Relaxed surfaces of Ca3Nb4O12F2 (C2/c)

Miller indices refer to the conventional cell with roughly a = 35.4 Å, b = 5.7 Å, c = 5.2 Å, beta = 90.3°. A slab's termination, or an adsorbate's site, needn't be the most stable one. Unless it was free, the lattice is the bulk crystal's, which may come from another functional.

A (110) slab (12 Ca, 8 F, 16 Nb and 48 O atoms), relaxed in r2SCAN:
84
Lattice="5.2411 0 0 0.0662 17.977 0 0 0 27.1809" pbc="T T F"
O 4.583 6.539 7.553
O 0.259 2.032 8.043
O 2.844 4.093 8.118
Ca 0.847 8.135 8.456
O 2.372 16.986 8.506
Nb 1.341 3.108 8.94
Nb 3.869 5.564 8.855
O 5.008 15.058 9.224
O 2.326 6.636 9.277
Ca 3.901 0.698 9.443
O 3.21 12.634 9.425
O 0.288 4.604 9.521
F 2.456 9.385 9.463
F 5.156 9.828 9.481
Nb 1.269 16.239 9.679
O 2.201 2.031 10.108
O 5.04 6.956 10.196
Ca 1.521 11.185 10.443
Nb 3.975 13.887 10.399
O 0.461 17.646 10.477
O 2.343 15.066 10.733
O 3.026 4.835 10.919
O 4.793 2.42 11.005
Nb 1.345 6.112 11.011
Ca 3.898 8.724 11.117
O 0.284 12.992 11.145
O 3.148 17.609 11.509
O 1.965 7.507 11.943
Ca 1.288 1.127 12.078
Nb 4.1 3.678 12.09
O 2.894 13.078 12.107
O 4.887 15.261 12.127
F 0.073 10.274 12.15
F 2.668 10.269 12.224
O 0.461 4.956 12.27
Nb 1.326 14.029 12.593
Nb 3.812 16.681 12.892
O 2.674 2.787 12.978
O 4.576 7.715 13.251
Ca 4.035 11.662 13.51
O 2.2 15.551 13.454
O 5.251 17.801 13.505
O 0.056 2.904 13.676
O 3.108 5.154 13.727
Ca 1.273 9.043 13.671
O 0.731 12.99 13.93
O 2.633 17.918 14.203
Nb 1.495 4.024 14.289
Nb 3.981 6.676 14.588
O 4.847 15.749 14.911
F 2.639 10.436 14.957
F 5.234 10.431 15.031
Ca 3.953 1.602 15.103
O 0.421 5.444 15.054
O 2.413 7.627 15.074
Nb 1.208 17.027 15.091
O 3.342 13.198 15.238
O 2.159 3.096 15.672
O 5.023 7.713 16.036
Ca 1.41 11.981 16.064
O 0.448 0.308 16.176
Nb 3.962 14.593 16.17
O 2.281 15.87 16.262
O 2.964 5.639 16.448
O 4.846 3.06 16.704
Ca 3.786 9.52 16.738
Nb 1.332 6.818 16.782
O 0.267 13.749 16.985
O 3.04 0.698 17.073
Nb 4.038 4.466 17.502
Ca 1.34 2.03 17.738
F 0.151 10.877 17.7
F 2.851 11.32 17.718
O 5.019 16.101 17.66
O 2.098 8.071 17.756
O 2.981 14.069 17.904
O 0.299 5.647 17.957
Nb 3.967 17.597 18.241
Nb 1.439 15.141 18.326
O 2.936 3.719 18.675
Ca 4.46 12.57 18.725
O 4.982 0.696 19.138
O 2.463 16.612 19.063
O 0.724 14.166 19.628

A (71-1) slab (24 Ca, 16 F, 32 Nb and 96 O atoms), relaxed in r2SCAN:
168
Lattice="7.7566 0 0 0.8046 22.3424 0 0 0 27.6006" pbc="T T F"
O 7.382 15.61 7.483
O 1.447 20.975 7.888
O 7.529 6.302 8.17
O 0.772 8.756 8.238
O 7.474 18.324 8.244
O 4.65 15.012 8.315
F 6.687 2.274 8.42
O 4.845 5.515 8.401
F 2.787 2.234 8.502
O 7.883 11.729 8.451
O 4.606 17.941 8.481
O 1.988 17.593 8.676
O 5.59 20.746 8.685
O 2.075 5.274 8.893
O 5.468 10.792 8.926
O 2.023 15.209 8.875
Nb 8.057 16.3 8.891
Nb 1.434 6.935 9.03
Nb 7.407 10.032 9.017
Ca 5.947 13.228 8.96
Nb 3.632 16.308 9
Nb 1.487 19.536 8.979
Ca 4.711 3.264 9.059
Ca 0.836 3.29 9.218
O 5.901 8.338 9.199
Nb 5.972 19.026 9.211
Ca 3.645 22.183 9.174
Ca 7.48 22.267 9.156
Nb 6.057 6.359 9.339
O 3.137 7.942 9.275
Ca 1.873 12.986 9.343
Nb 4.173 9.519 9.62
O 2.865 10.787 9.722
F 0.878 0.968 9.844
F 4.81 1.052 9.89
O 7.569 14.415 9.983
O 2.906 20.116 9.991
O 7.794 20.026 10.096
O 6.668 16.938 10.212
O 6.638 4.582 10.263
O 4.043 13.464 10.583
O 0.531 6.964 10.681
O 7.854 10.118 10.769
O 3.79 16.437 10.888
O 5.454 18.962 11.103
O 4.305 3.681 11.318
O 5.229 6.519 11.29
O 1.56 3.363 11.428
F 2.958 0.004 11.454
O 4.446 9.279 11.485
F 7.624 22.299 11.518
O 1.392 12.845 11.574
O 1.077 15.789 11.746
O 6.35 12.752 11.899
Nb 7.836 14.05 11.884
Ca 2.142 10.699 11.965
Nb 5.844 17.156 11.986
Nb 6.125 4.297 12.131
O 1.914 18.518 12.097
Ca 0.952 1.081 12.176
Ca 3.737 20.077 12.19
Ca 4.924 0.972 12.277
O 6.693 2.625 12.319
Nb 3.942 7.442 12.308
Nb 4.555 13.659 12.281
O 5.887 15.195 12.295
O 2.653 5.941 12.36
Ca 6.329 10.521 12.418
Nb 2.471 16.848 12.42
Ca 7.767 20.047 12.353
Nb 2.833 3.959 12.541
O 2.173 8.416 12.496
Nb 0.67 7.175 12.656
O 7.483 5.427 12.954
O 7.123 8.357 12.961
O 4 11.877 12.986
F 5.737 21.077 12.952
F 1.917 21.227 13.037
O 4.292 17.486 13.128
O 7.084 17.847 13.076
O 3.219 14.693 13.243
O 3.109 2.106 13.293
O 0.532 11.091 13.641
O 4.808 4.551 13.662
O 8.01 14.224 13.939
O 4.529 7.684 13.96
O 1.952 16.669 14.307
O 1.842 4.082 14.358
O 5.734 0.928 14.525
O 0.769 1.289 14.473
O 1.061 6.898 14.615
O 5.695 10.418 14.64
O 5.335 13.348 14.647
F 3.949 19.89 14.563
F 7.886 20.04 14.649
Nb 4.392 11.6 14.945
O 2.888 10.359 15.104
Nb 2.228 14.816 15.06
Nb 2.59 1.927 15.18
Ca 6.489 8.254 15.182
O 2.408 12.834 15.241
Ca 5.855 21.07 15.248
O 6.931 3.58 15.306
Nb 0.506 5.116 15.32
Nb 1.119 11.333 15.292
O 6.124 16.15 15.282
Ca 7.893 17.803 15.324
Ca 4.109 17.694 15.425
Ca 2.129 21.04 15.411
O 3.147 0.257 15.504
Nb 6.692 14.478 15.47
Nb 6.974 1.619 15.615
Ca 2.92 8.076 15.635
Nb 4.981 4.725 15.717
O 6.468 6.023 15.702
O 3.984 2.986 15.854
O 3.67 5.93 16.027
O 0.616 9.496 16.116
F 2.103 18.771 16.147
F 5.999 18.818 16.083
O 3.501 15.412 16.172
O 7.589 12.256 16.311
O 0.756 15.094 16.282
O 8.168 22.155 16.498
O 1.271 2.338 16.713
O 4.963 8.657 16.832
O 4.53 11.811 16.919
O 1.018 5.311 17.018
O 6.18 14.193 17.338
O 6.15 1.837 17.388
O 5.828 21.091 17.505
O 5.248 4.36 17.618
O 2.96 21.001 17.609
F 8.008 17.723 17.711
F 4.183 17.807 17.756
O 2.196 7.988 17.879
Nb 0.888 9.256 17.981
Ca 3.188 5.789 18.258
O 1.924 10.833 18.326
Nb 6.76 12.416 18.262
O 6.917 10.437 18.402
Ca 4.225 15.485 18.383
Ca 2.221 18.934 18.427
Ca 6.143 18.851 18.444
Nb 7.65 22.091 18.39
Ca 8.107 15.511 18.542
Nb 1.429 2.467 18.601
Ca 6.87 5.547 18.641
Nb 5.411 8.743 18.584
Nb 3.627 11.84 18.571
Nb 4.378 21.581 18.621
Nb 4.761 2.475 18.709
O 3.038 3.566 18.725
O 7.35 7.983 18.675
O 2.986 13.501 18.708
O 3.074 1.182 18.925
O 8.032 20.371 18.916
O 0.455 0.834 19.119
O 4.935 7.046 19.15
F 2.274 16.542 19.099
O 7.973 13.26 19.199
F 6.131 16.501 19.18
O 0.412 3.763 19.285
O 5.344 0.451 19.357
O 4.289 10.019 19.362
O 5.288 12.473 19.43
O 4.419 20.142 19.712
O 5.436 3.165 20.118

A (711) slab (24 Ca, 16 F, 32 Nb and 96 O atoms), relaxed in r2SCAN:
168
Lattice="7.7566 0 0 -0.7152 22.2832 0 0 0 27.5061" pbc="T T F"
O 7.011 2.168 7.594
O 0.381 18.722 7.935
O 6.3 21.097 7.978
O 4.263 2.44 8.198
F 4.083 5.801 8.243
O 2.796 12.321 8.246
O 1.797 14.777 8.16
F 0.232 5.727 8.347
O 2.198 9.357 8.331
O 6.791 15.357 8.29
O 3.474 21.837 8.437
Ca 5.708 4.155 8.585
O 4.395 18.999 8.677
O 1.46 0.052 8.751
O -0.254 10.246 8.883
Nb 0.295 20.265 8.901
Nb 3.253 1.184 8.959
Nb 0.016 1.571 9.037
O 1.765 2.499 8.951
Ca 0.349 7.916 8.999
Nb 1.685 11.018 8.984
O 4.1 15.822 8.953
Ca 6.172 17.502 8.965
Ca 4.041 8.045 9.1
Nb 3.435 14.148 9.053
Ca 2.437 17.741 9.13
Nb 4.882 20.725 9.098
Ca 2.142 4.72 9.196
O 0.162 12.666 9.16
O 5.123 13.095 9.314
Nb 0.278 14.639 9.285
Nb 6.173 11.505 9.587
F 6.078 7.323 9.743
O 4.89 10.214 9.67
F 2.229 6.951 9.848
O 1.772 19.822 9.918
O 7.189 3.236 10.02
O 6.455 0.554 10.089
O 6.676 19.749 10.08
O 0.742 16.406 10.206
O 4.001 4.12 10.543
O 2.111 10.835 10.741
O 2.466 14.035 10.653
O 3.562 1.14 10.825
O 4.44 20.907 11.062
O 7.171 14.44 11.244
F 0.372 8.26 11.285
O 6.129 17.128 11.266
O 1.247 4.863 11.432
F 4.121 8.063 11.425
O 6.429 11.716 11.443
O 3.365 17.575 11.366
O 0.903 1.883 11.652
Nb 5.583 0.408 11.894
Nb -0.027 3.666 11.875
O 6.222 4.885 12.034
Ca 4.147 10.287 12.032
Ca 2.146 7.018 12.131
Ca 6.183 7.159 12.13
Nb 0.201 16.613 12.085
Ca 2.667 19.789 12.059
O 0.965 21.415 12.065
O 5.717 2.373 12.22
Nb 4.456 3.895 12.251
Nb 5.868 13.534 12.267
O 4.545 14.994 12.316
O 0.738 18.283 12.344
Ca 6.838 19.954 12.334
Nb 2.258 0.789 12.398
Ca 0.53 10.398 12.354
O 4.095 12.554 12.441
Nb 4.641 16.976 12.461
Nb 2.549 13.761 12.647
F 6.258 9.367 12.851
O 1.599 15.513 12.878
O 3.802 5.666 12.971
O 1.307 12.526 13.015
O 6.154 22.07 12.964
O 4.073 0.131 13.097
F 2.365 9.227 13.101
O 3.064 2.907 13.193
O 5.036 18.79 13.232
O 0.345 6.567 13.588
O 6.668 16.313 13.63
O 0.111 3.455 13.876
O 6.435 13.201 13.918
O 1.744 0.978 14.274
O 3.716 16.861 14.313
F 4.415 10.541 14.405
O 2.707 19.637 14.409
O 5.473 7.242 14.491
O 2.977 14.102 14.535
O -0.09 19.981 14.542
O 5.181 4.255 14.628
F 0.522 10.401 14.655
Nb 4.231 6.007 14.859
Nb 2.139 2.792 15.045
O 2.684 7.214 15.066
Nb 4.522 18.979 15.108
O 6.041 1.485 15.162
O 2.234 4.774 15.191
Nb 0.912 6.234 15.239
Ca 6.249 9.37 15.152
Ca 6.983 22.097 15.172
Nb 2.324 15.873 15.255
O 1.062 17.395 15.286
Nb 6.579 3.155 15.421
Ca 0.597 12.609 15.376
Ca 4.634 12.75 15.375
O 5.099 20.636 15.441
Ca 3.398 22.262 15.447
Ca 2.633 9.481 15.474
O 0.558 14.883 15.472
Nb 6.807 16.102 15.631
Nb 1.197 19.36 15.612
O 5.876 17.885 15.854
O 3.415 2.193 16.14
O 0.35 8.052 16.063
F 2.659 11.705 16.082
O 5.533 14.905 16.074
O 0.651 2.64 16.24
F 6.408 11.508 16.221
O 7.366 5.328 16.262
O 1.625 21.145 16.444
O 3.218 18.628 16.681
O 4.669 8.933 16.765
O 4.314 5.733 16.853
O 2.779 15.648 16.963
O 6.038 3.362 17.3
O 0.103 0.019 17.426
O 0.325 19.214 17.417
O -0.409 16.532 17.486
O 4.293 22.229 17.588
F 4.551 12.817 17.658
O 1.89 9.554 17.836
F 0.702 12.445 17.763
Nb 0.607 8.263 17.919
Nb 6.502 5.129 18.221
O 1.657 6.673 18.192
O 6.618 7.102 18.346
Ca 4.638 15.048 18.31
Ca 4.343 2.027 18.376
Ca 2.739 11.723 18.406
Nb 1.183 21.326 18.409
Ca 0.608 2.266 18.541
Nb 3.344 5.62 18.453
Nb 5.095 8.75 18.522
Ca 6.431 11.852 18.507
Nb 6.764 18.197 18.469
Nb 3.527 18.584 18.547
O 2.68 3.946 18.553
O 7.033 9.522 18.623
O 5.015 17.269 18.555
Nb 5.77 21.786 18.605
O 2.384 0.769 18.829
O 5.32 19.716 18.755
Ca 1.072 15.613 18.921
O 2.59 20.214 19.07
O -0.011 4.411 19.217
O 4.582 10.411 19.175
F 6.548 14.041 19.159
O 4.983 4.991 19.346
O 3.983 7.447 19.26
F 2.697 13.967 19.263
O 2.517 17.328 19.308
O -0.235 20.954 19.528
O 6.399 1.046 19.571
O -0.231 17.6 19.912

A (010) slab (24 Ca, 16 F, 32 Nb and 96 O atoms), relaxed in r2SCAN with the first 64 atoms held:
168
Lattice="5.2411 0 0 0.1324 35.4964 0 0 0 26.4909" pbc="T T F"
O 3.287 3.865 11.193
O 4.639 14.1 11.181
O 3.356 21.396 11.181
O 4.707 31.632 11.193
Nb 1.59 5.034 11.461
Nb 1.097 15.27 11.455
Nb 1.656 20.227 11.455
Nb 1.163 30.463 11.461
Ca 1.31 0 11.676
Ca 1.358 10.199 11.727
Ca 1.395 25.298 11.727
Ca 3.949 7.549 11.905
Ca 4.045 27.947 11.905
Ca 3.997 17.748 11.956
Nb 4.211 2.478 12.177
Nb 3.717 12.714 12.171
Nb 4.277 22.782 12.171
Nb 3.783 33.018 12.177
O 2.021 13.884 12.439
O 0.732 21.613 12.439
O 0.669 3.648 12.451
O 2.084 31.848 12.451
O 2.12 6.222 12.684
O 0.549 16.415 12.705
O 2.204 19.081 12.705
O 0.633 29.275 12.684
O 5.248 11.752 12.84
O 2.746 23.744 12.84
O 2.703 1.485 12.856
O 5.291 34.011 12.856
F 0.058 8.94 13.228
F 2.695 26.557 13.228
F 2.679 8.94 13.263
F 5.315 26.557 13.263
O 0.082 1.485 13.635
O 2.671 34.011 13.635
O 2.628 11.752 13.651
O 0.125 23.744 13.651
O 4.74 6.222 13.807
O 3.169 16.415 13.786
O 4.825 19.081 13.786
O 3.254 29.275 13.807
O 3.289 3.648 14.04
O 4.705 31.848 14.04
O 4.641 13.884 14.051
O 3.353 21.613 14.051
Nb 1.59 2.478 14.314
Nb 1.096 12.714 14.32
Nb 1.657 22.782 14.32
Nb 1.163 33.018 14.314
Ca 1.376 17.748 14.535
Ca 1.329 7.549 14.586
Ca 1.424 27.947 14.586
Ca 3.931 0 14.815
Ca 3.979 10.199 14.764
Ca 4.015 25.298 14.764
Nb 4.211 5.034 15.03
Nb 3.717 15.27 15.036
Nb 4.277 20.227 15.036
Nb 3.783 30.463 15.03
O 0.666 3.865 15.298
O 2.018 14.1 15.31
O 0.735 21.396 15.31
O 2.087 31.632 15.298
O 0.305 1.514 7.81
O 2.222 11.829 7.807
O 0.531 23.668 7.807
O 2.448 33.982 7.81
F 5.098 9.029 7.904
F 2.896 26.467 7.904
O 4.788 5.905 8.041
O 3.206 29.591 8.041
O 3.001 16.263 8.06
O 4.993 19.233 8.06
O 3.002 3.544 8.266
O 4.787 13.863 8.283
O 3.207 21.634 8.283
O 4.992 31.952 8.266
Nb 1.451 2.44 8.804
Nb 1.081 12.735 8.821
Nb 1.672 22.762 8.821
Nb 1.302 33.056 8.804
Ca 1.376 17.748 8.942
Ca 3.931 0 9.023
Ca 3.79 10.307 9.044
Ca 4.204 25.189 9.044
Ca 0.905 7.493 9.05
Ca 1.848 28.004 9.05
Nb 4.055 4.848 9.24
Nb 3.742 15.189 9.248
Nb 4.252 20.307 9.248
Nb 3.939 30.649 9.24
O 0.466 3.758 9.728
O 2.128 14.038 9.724
O 0.625 21.458 9.724
O 2.287 31.739 9.728
O 2.221 1.208 9.871
O 2.589 5.944 9.89
O 0.39 11.465 9.892
O 5.234 16.23 9.93
O 2.76 19.266 9.93
O 2.363 24.032 9.892
O 0.164 29.553 9.89
O 0.532 34.288 9.871
F 2.474 8.817 10.187
F 0.279 26.68 10.187
F 5.088 8.879 10.559
F 2.906 26.617 10.559
O 0.041 5.991 10.764
O 2.589 16.271 10.759
O 0.164 19.226 10.759
O 2.712 29.506 10.764
O 4.785 1.362 10.908
O 3.086 11.566 10.945
O 4.908 23.93 10.945
O 3.209 34.135 10.908
O 0.466 11.566 15.546
O 2.287 23.93 15.546
O 2.165 1.362 15.583
O 0.588 34.135 15.583
O 2.661 5.991 15.727
O 5.21 16.271 15.732
O 2.784 19.226 15.732
O 5.333 29.506 15.727
F 2.467 8.879 15.932
F 0.286 26.617 15.932
F 5.095 8.817 16.304
F 2.899 26.68 16.304
O 4.842 1.208 16.62
O 5.209 5.944 16.601
O 3.01 11.465 16.598
O 2.614 16.23 16.561
O 0.139 19.266 16.561
O 4.984 24.032 16.598
O 2.785 29.553 16.601
O 3.153 34.288 16.62
O 3.086 3.758 16.763
O 4.749 14.038 16.767
O 3.245 21.458 16.767
O 4.908 31.739 16.763
Nb 1.122 15.189 17.243
Nb 1.631 20.307 17.243
Nb 1.434 4.848 17.251
Nb 1.319 30.649 17.251
Ca 3.525 7.493 17.441
Ca 1.17 10.307 17.447
Ca 1.583 25.189 17.447
Ca 4.469 28.004 17.441
Ca 1.31 0 17.468
Ca 3.997 17.748 17.549
Nb 4.072 2.44 17.687
Nb 3.702 12.735 17.67
Nb 4.292 22.762 17.67
Nb 3.922 33.056 17.687
O 0.382 3.544 18.225
O 2.167 13.863 18.208
O 0.586 21.634 18.208
O 2.371 31.952 18.225
O 2.167 5.905 18.449
O 0.38 16.263 18.431
O 2.373 19.233 18.431
O 0.586 29.591 18.449
F 2.477 9.029 18.587
F 0.276 26.467 18.587
O 2.925 1.514 18.681
O 4.843 11.829 18.684
O 3.152 23.668 18.684
O 5.069 33.982 18.681

A (710) slab (18 Ca, 12 F, 24 Nb and 72 O atoms), relaxed in r2SCAN:
126
Lattice="5.2411 0 0 0.0662 26.7492 0 0 0 25.7911" pbc="T T F"
O 1.111 25.389 6.653
O 1.691 10.212 6.893
O 1.572 22.428 7.114
O 1.214 7.234 7.224
O 0.324 19.351 7.347
O 2.592 4.204 7.448
Nb 1.049 24.117 7.808
Nb 1.741 8.895 7.997
Nb 1.348 20.666 8.011
Ca 1.42 2.333 8.116
Nb 1.479 5.471 8.091
F 0.127 15.708 8.293
Ca 1.526 17.549 8.282
O 2.799 19.605 8.298
O 3.025 0.684 8.442
O 0.099 4.309 8.36
F 2.693 15.609 8.392
O 4.501 23.85 8.411
Ca 1.29 13.853 8.455
O 3.524 8.609 8.599
O 4.95 12.161 8.69
O 2.008 24.597 9.42
O 0.781 9.314 9.624
O 2.211 5.839 9.719
O 0.613 20.993 9.66
O 5.208 1.849 9.851
Nb 3.628 0.758 10.095
Ca 3.946 4.431 10.13
O 2.78 13.309 10.092
F 0.179 17.767 10.096
Nb 3.697 23.672 10.15
Ca 4.079 15.846 10.23
F 2.788 17.705 10.244
Ca 4.052 19.683 10.16
O 3.169 21.967 10.2
O 2.535 2.549 10.343
O 4.877 6.669 10.273
Nb 4.326 8.367 10.337
Nb 4.348 12.2 10.345
O 4.646 25.851 10.457
O 0.204 13.972 10.625
O 3.391 10.531 10.675
O 1.959 0.193 11.19
O 5.241 23.534 11.305
O 0.777 11.613 11.412
O 2.81 8.189 11.515
Nb 1.077 25.283 11.547
Nb 1.039 2.338 11.579
O 0.504 4.034 11.588
Nb 1.709 9.953 11.732
Ca 1.368 6.32 11.848
Nb 1.725 13.787 11.844
O 2.259 15.478 11.778
Ca 1.39 21.658 11.785
O 2.617 24.151 11.838
O 0.189 8.777 12.031
Ca 1.432 17.82 12.08
F 0.088 19.734 12.12
F 2.706 19.773 12.065
O 4.579 1.393 12.271
O 3.13 4.872 12.374
O 3.414 12.834 12.516
O 4.886 16.317 12.548
O 0.553 25.428 13.244
O 1.96 2.162 13.275
O 2.243 10.124 13.417
O 0.794 13.603 13.52
F 0.11 22.011 13.671
F 2.734 21.972 13.727
Ca 4.008 23.925 13.711
O 5.185 6.219 13.76
Nb 3.648 1.209 13.947
Ca 4.006 8.676 13.943
O 2.823 17.594 13.953
Ca 4.05 20.087 14.006
O 3.181 26.267 14.014
Nb 3.665 5.043 14.059
O 4.869 10.962 14.203
Nb 4.335 12.658 14.212
Nb 4.362 16.462 14.244
O 2.564 6.807 14.276
O 4.596 3.383 14.379
O 0.199 18.211 14.486
O 3.415 14.803 14.601
O 1.983 4.465 15.116
O 5.17 1.024 15.166
O 0.794 15.895 15.334
Nb 1.025 2.796 15.446
O 2.838 12.447 15.449
Nb 1.048 6.629 15.454
O 0.496 8.327 15.518
F 2.651 24.04 15.547
Nb 1.743 18.073 15.642
O 2.271 19.778 15.591
Ca 1.388 22.063 15.631
Ca 1.361 25.899 15.561
O 2.593 1.687 15.699
Ca 1.428 10.565 15.661
Nb 1.745 14.238 15.696
F 5.261 23.978 15.695
O 0.166 13.147 15.94
O 3.162 9.157 16.073
O 4.827 20.752 16.131
O 4.593 5.682 16.167
O 3.432 17.148 16.371
O 0.423 2.835 17.101
O 1.85 6.387 17.192
Ca 4.084 1.143 17.337
O 2.348 14.312 17.349
O 0.033 10.687 17.431
O 0.939 17.895 17.38
F 2.747 26.136 17.399
O 2.641 22.141 17.493
Ca 3.914 24.196 17.509
F 0.072 26.037 17.498
Nb 3.894 9.525 17.7
Ca 3.954 12.663 17.675
Nb 3.633 6.101 17.794
Nb 4.092 21.079 17.78
Nb 4.391 17.629 17.983
O 2.782 10.792 18.343
O 5.115 22.395 18.444
O 4.16 7.762 18.568
O 3.868 19.317 18.677
O 3.683 4.784 18.898
O 4.329 16.356 19.138
